Relaxed crystal structures

Al2V2O7 (C2/c), relaxed in r2SCAN+U:
{"group": "C2/c", "cell": {"a": 6.485, "b": 8.013, "c": 10.089, "beta": 106.77}, "sites": [["Al", "8f", 0.0521, 0.1713, 0.4861], ["V", "8f", 0.2353, 0.4753, 0.1984], ["O", "4e", 0, 0.5093, 0.25], ["O", "8f", 0.0496, 0.0282, 0.6267], ["O", "8f", 0.1686, 0.2943, 0.1059], ["O", "8f", 0.2243, 0.3368, 0.5905]]}

CaV3O8 (P21/m), relaxed in r2SCAN+U:
{"group": "P2_1/m", "cell": {"a": 7.411, "b": 5.562, "c": 7.886, "beta": 113.17}, "sites": [["Ca", "2e", 0.1802, 0.25, 0.397], ["V", "2e", 0.0593, 0.25, 0.8754], ["V", "2e", 0.5557, 0.25, 0.7943], ["V", "2e", 0.7307, 0.25, 0.2825], ["O", "2e", 0.1676, 0.25, 0.1018], ["O", "2e", 0.5496, 0.25, 0.0005], ["O", "2e", 0.7943, 0.25, 0.7946], ["O", "2e", 0.906, 0.25, 0.4902], ["O", "4f", 0.1246, 0.5067, 0.7967], ["O", "4f", 0.4259, 0.0088, 0.666]]}
